Relaxed surfaces of Y7ScO12 (R-3)

Miller indices refer to the conventional cell with roughly a = 9.5 Å, c = 11.1 Å. A slab's termination, or an adsorbate's site, needn't be the most stable one. Unless it was free, the lattice is the bulk crystal's, which may come from another functional.

A (21-34) slab (60 O, 5 Sc and 35 Y atoms), relaxed in r2SCAN:
100
Lattice="6.6285 0 0 0.6195 21.2441 0 0 0 24.5383" pbc="T T F"
O 4.628 16.916 7.76
Y 4.735 9.546 7.861
O 0.96 5.859 8.011
O 6.359 11.077 8.042
O 6.103 19.294 7.982
O 2.716 8.915 8.052
O 2.766 13.471 8.114
Y 2.969 6.612 8.188
Y 3.918 19.055 8.215
O 4.067 21.211 8.218
O 6.137 2.358 8.283
Y 0.68 12.99 8.308
Y 2.897 15.712 8.346
Sc 6.556 17.387 8.276
O 3.355 4.485 8.384
O 5.072 7.56 8.378
O 0.573 15.288 8.532
Y 5.64 0.267 8.59
O 1.992 17.787 8.612
Y 1.162 3.779 8.671
Y 4.538 3.323 9.705
Y 6.59 6.795 9.726
O 4.249 10.589 9.757
O 5.813 13.094 9.937
Y 3.604 12.745 10.017
O 1.2 20.877 10.058
Y 2.676 0.435 10.238
O 2.307 2.6 10.205
O 6.383 4.567 10.203
O 2.251 7.056 10.208
Y 2.407 9.323 10.214
Sc 6.23 10.969 10.194
O 3.752 15.111 10.193
O 1.574 11.714 10.326
O 6.287 17.457 10.296
O 3.709 19.364 10.39
O 4.804 1.099 10.499
O 6.808 9.053 10.526
Y 6.014 15.231 10.546
Y 1.493 18.763 10.723
O 4.009 4.287 11.776
O 5.463 6.736 11.812
Y 4.844 18.264 11.929
Y 6.342 0.626 12.007
O 0.898 14.636 12.021
Y 3.198 6.396 12.111
O 3.404 8.789 12.145
O 5.993 11.16 12.243
Sc 6.009 4.734 12.269
O 3.377 13.117 12.258
Y 3.005 15.356 12.269
O 2.632 17.596 12.28
O 6.644 19.553 12.295
O 1.986 0.68 12.393
Y 2.192 3.073 12.428
Y 5.676 8.842 12.531
O 5.111 16.077 12.517
Y 1.165 12.449 12.609
O 6.555 2.733 12.727
O 1.38 5.182 12.763
Y 4.516 11.95 13.815
O 5.21 0.416 14.012
O 0.586 8.37 14.04
Y 6.623 15.482 13.993
O 2.3 11.349 14.148
O 6.35 13.256 14.242
O 4.435 18.999 14.212
Y 2.982 0.146 14.324
O 3.139 2.413 14.33
O 5.635 4.902 14.335
O 3.083 6.869 14.333
Y 2.713 9.034 14.3
O 2.257 15.602 14.345
Sc 6.408 19.744 14.344
O 4.809 9.836 14.48
Y 2.405 17.968 14.521
O 6.825 17.619 14.602
Y 5.428 2.674 14.813
Y 0.851 6.146 14.833
O 1.76 20.124 14.781
Y 4.227 5.69 15.868
Y 6.378 9.202 15.949
O 4.017 12.926 15.926
O 5.436 15.425 16.006
O 0.318 1.909 16.16
O 2.034 4.984 16.154
Y 3.112 15.001 16.192
Y 5.329 17.723 16.23
O 5.881 7.111 16.255
O 1.942 9.502 16.32
Y 2.091 11.658 16.323
Sc 6.081 13.326 16.262
Y 2.421 2.857 16.35
O 3.243 17.242 16.424
O 2.674 0.554 16.486
O 4.43 3.609 16.528
O 6.278 19.636 16.496
O 6.534 11.419 16.556
Y 1.274 21.167 16.677
O 1.381 13.797 16.778

A (0001) slab (72 O, 6 Sc and 42 Y atoms), relaxed in r2SCAN:
120
Lattice="9.5907 0 0 0 16.6116 0 0 0 26.2313" pbc="T T F"
Sc 0.005 0.021 7.718
O 8.237 3.932 8.537
O 2.029 5.172 8.521
O 3.49 12.28 8.45
O 6.821 13.554 8.467
O 4.052 15.788 8.454
O 7.939 0.25 8.637
O 1.03 1.304 8.674
O 8.894 7.523 8.663
O 0.613 15.099 8.662
O 5.875 9.777 9.01
O 5.472 6.604 9.096
Y 5.617 0.492 9.158
Y 2.423 3.235 9.231
O 2.908 8.547 9.207
Y 1.587 12.914 9.166
Y 9.576 5.57 9.327
Y 7.14 11.472 9.26
Y 4.79 13.822 9.254
Y 6.332 4.675 9.388
Y 7.021 8.037 9.75
Y 0.798 8.77 9.652
Y 3.892 10.408 9.733
Y 8.635 2.26 9.839
Y 3.379 6.493 9.796
Y 8.101 14.681 9.815
Y 2.411 16.301 9.835
O 3.754 1.453 9.984
O 6.412 2.392 10.041
O 1.602 10.941 10.039
O 9.038 12.71 9.969
O 4.189 4.228 10.066
O 8.473 9.917 10.123
O 0.758 3.578 10.524
O 2.769 14.156 10.502
O 6.042 15.498 10.496
O 5.555 12.158 10.591
O 7.701 5.711 10.666
O 1.144 6.909 10.736
Sc 9.566 11.199 11.305
Sc 4.786 2.719 11.35
O 8.772 1.785 12.028
O 6.765 8.047 12.03
O 4.033 10.147 12.008
O 8.417 15.036 12.006
O 1.958 16.413 12.009
O 3.611 6.698 12.076
O 0.64 9.483 12.396
O 3.148 2.944 12.601
O 5.848 4.049 12.576
O 7.936 11.411 12.602
O 1.012 12.422 12.638
O 5.406 1.216 12.674
Y 0.895 3.3 12.702
Y 5.637 11.65 12.731
Y 2.434 14.174 12.714
Y 6.277 15.729 12.699
Y 7.259 5.917 12.788
Y 1.489 7.337 12.838
Y 0 0 13.116
Y 4.795 8.306 13.116
Y 8.101 9.275 13.393
Y 2.331 10.694 13.443
Y 3.314 0.882 13.532
Y 7.157 2.438 13.518
Y 3.953 4.961 13.5
Y 8.695 13.312 13.529
O 8.579 4.19 13.593
O 1.655 5.2 13.629
O 6.443 13.667 13.63
O 4.184 15.396 13.557
O 3.743 12.563 13.656
O 8.951 7.129 13.835
O 7.633 0.199 14.222
O 1.174 1.576 14.226
O 5.557 6.464 14.224
O 2.826 8.565 14.201
O 5.98 9.914 14.155
O 0.819 14.827 14.203
Sc 0.025 5.412 14.926
Sc 4.804 13.892 14.881
O 8.446 9.702 15.495
O 4.036 4.454 15.64
O 1.89 10.9 15.565
O 3.548 1.114 15.735
O 6.822 2.455 15.73
O 8.833 13.034 15.707
O 1.118 6.695 16.108
O 7.989 5.67 16.192
O 5.402 12.384 16.165
O 3.179 14.22 16.19
O 5.837 15.158 16.247
O 0.553 3.902 16.262
Y 7.179 0.31 16.396
Y 1.489 1.931 16.416
Y 6.212 10.119 16.435
Y 0.955 14.352 16.392
Y 5.698 6.204 16.498
Y 2.57 8.574 16.481
Y 8.793 7.842 16.58
Y 3.259 11.936 16.843
Y 0.015 11.042 16.904
Y 4.801 2.789 16.978
Y 2.451 5.139 16.971
O 6.683 8.065 17.025
Y 7.167 13.377 17
Y 8.003 3.698 17.065
O 4.119 10.008 17.135
Y 3.974 16.12 17.074
O 3.716 6.835 17.222
O 8.977 1.512 17.569
O 0.697 9.089 17.568
O 8.56 15.307 17.557
O 1.652 16.361 17.594
O 7.562 11.44 17.71
O 1.354 12.68 17.694
O 5.539 0.824 17.777
O 2.769 3.057 17.764
O 6.1 4.331 17.781
Sc 9.586 16.591 18.513

A (21-31) slab (48 O, 4 Sc and 28 Y atoms), relaxed in r2SCAN with the first 32 atoms held:
80
Lattice="6.6285 0 0 -0.9293 14.5124 0 0 0 27.2388" pbc="T T F"
Y 3.22 5.152 11.543
Y 0.872 7.812 11.525
Y 3.005 1.14 11.682
Y 4.208 8.981 11.838
Y 1.86 11.641 11.82
Y 5.084 13.94 12.032
O -0.401 11.964 12.122
O 2.817 13.593 12.225
O 0.891 0.991 12.455
O 1.999 9.446 12.499
O 1.386 5.896 12.696
O 5.649 7.499 12.826
Sc 6.009 5.45 13.19
O 6.369 3.4 13.554
O 4.004 5.003 13.685
O 3.391 1.453 13.882
O 4.499 9.909 13.925
O 1.643 11.819 14.155
Y -0.624 11.471 14.348
O 4.861 13.448 14.258
Y 1.182 1.918 14.542
Y 2.601 13.77 14.561
Y 2.385 9.759 14.699
Y 2.169 5.748 14.837
Y 4.518 3.087 14.856
Y 5.394 8.046 15.049
O -0.091 6.07 15.14
O 3.126 7.699 15.243
O 2.308 3.552 15.516
O 0.271 9.609 15.472
O 1.695 0.002 15.713
O 5.958 1.606 15.844
O 4.072 2.126 7.788
O 2.666 13.101 7.858
O 4.905 7.195 8.011
O 1.927 9.112 8.05
O 5.166 10.64 8.264
Y -0.285 8.756 8.41
Y 2.992 10.993 8.503
Y 0.683 13.514 8.601
Y 2.835 7.152 8.692
Y 4.606 0.4 8.778
Y 2.491 3.068 8.863
O 0.334 3.486 9.072
Y 5.73 5.291 9.063
O 3.427 5.023 9.169
O 0.669 6.867 9.414
O 2.471 0.688 9.537
O 1.073 11.722 9.679
O 5.365 13.417 9.656
Sc 5.662 11.334 10.166
O -0.557 9.286 10.544
O 3.68 10.9 10.635
O 5.097 1.288 10.847
O 3.103 7.368 10.824
O 2.312 3.185 11.109
O 5.472 4.835 11.198
Y -0.003 2.845 11.302
Sc 5.398 14.052 16.258
O 5.751 12.019 16.544
O 3.396 13.634 16.66
O 2.809 10.107 16.826
O 4.744 3.986 16.93
O 2.003 5.883 17.172
O 5.087 7.667 17.238
Y -0.338 5.505 17.536
Y 2.873 7.867 17.47
Y 0.602 10.671 17.632
Y 2.62 3.74 17.698
Y 3.888 11.635 17.856
Y 1.542 14.362 17.854
Y 5.708 2.08 17.985
O 0.263 0.208 18.103
O 3.492 1.757 18.287
O 0.564 3.586 18.279
O 1.129 8.662 18.526
O 1.846 12.264 18.499
O 5.307 10.213 18.792
Sc 5.928 8.231 19.033
O 5.786 6.364 19.418

A (11-23) slab (48 O, 4 Sc and 28 Y atoms), relaxed in r2SCAN with the first 31 atoms held:
80
Lattice="6.6285 0 0 0.3098 15.0932 0 0 0 26.6543" pbc="T T F"
O 5.958 3.614 11.266
O 3.436 1.204 11.536
Y 1.182 4.924 11.54
O 5.791 14.261 11.451
O 4.314 11.824 11.697
Y 3.53 13.968 11.782
Y 5.704 1.408 11.878
Sc 6.319 12.331 12.129
Y 6.624 8.161 12.379
Y 2.479 10.694 12.475
O 1.695 12.838 12.56
Y 4.518 4.645 12.718
O 2.263 8.364 12.721
O 0.218 10.401 12.806
O 6.369 5.955 12.992
O 2.308 3.999 13.202
O 0.581 1.031 13.452
Y 2.695 1.808 13.579
O 4.808 2.586 13.706
O 3.391 14.711 13.957
O 5.958 12.755 14.167
O 5.481 8.309 14.352
O 3.436 10.346 14.438
Y 1.182 14.065 14.441
O 4.004 5.872 14.598
Y 3.22 8.016 14.684
Y 5.704 10.549 14.779
Sc 6.009 6.379 15.03
Y 6.314 2.209 15.281
Y 2.169 4.742 15.376
O 1.386 6.886 15.461
O 1.113 13.04 7.765
Y 3.209 13.541 7.959
O 3.564 11.534 8.304
O 6.384 9.491 8.505
O 4.723 14.936 8.534
O 3.744 7.082 8.71
Y 1.337 10.977 8.72
O 5.815 5.169 8.761
O 4.344 2.826 8.906
Y 3.609 4.89 9.003
Y 5.915 7.393 9.043
Sc 6.291 3.258 9.285
Y 6.684 14.242 9.332
Y 2.731 1.481 9.553
O 1.73 3.706 9.601
Y 4.792 10.573 9.787
O 0.28 1.323 9.865
O 2.423 14.325 9.869
O 6.586 11.942 10.1
O 2.548 9.966 10.34
O 0.85 6.973 10.607
Y 2.935 7.791 10.608
O 5.065 8.497 10.855
O 3.373 5.562 11.122
O 1.928 2.384 15.609
Y 4.537 13.764 15.601
O 6.476 4.421 15.748
O 6.039 0.042 15.883
O 2.333 13.211 16.115
O 0.613 10.201 16.364
Y 2.718 10.971 16.472
O 4.835 11.75 16.607
O 3.124 8.814 16.784
O 3.164 4.22 17.296
O 5.612 6.678 17.29
O 5.227 2.324 17.41
Y 2.856 1.952 17.476
Y 5.215 4.512 17.511
Y 0.944 8.092 17.525
O 4.08 14.992 17.606
Sc 5.844 0.316 17.87
Y 6.436 11.322 18.123
Y 2.185 13.777 18.231
O 1.159 0.878 18.303
Y 4.205 8.022 18.403
O 2.007 11.628 18.462
O 6.627 13.576 18.465
O 5.956 9.282 18.737
O 2.282 7.383 18.962
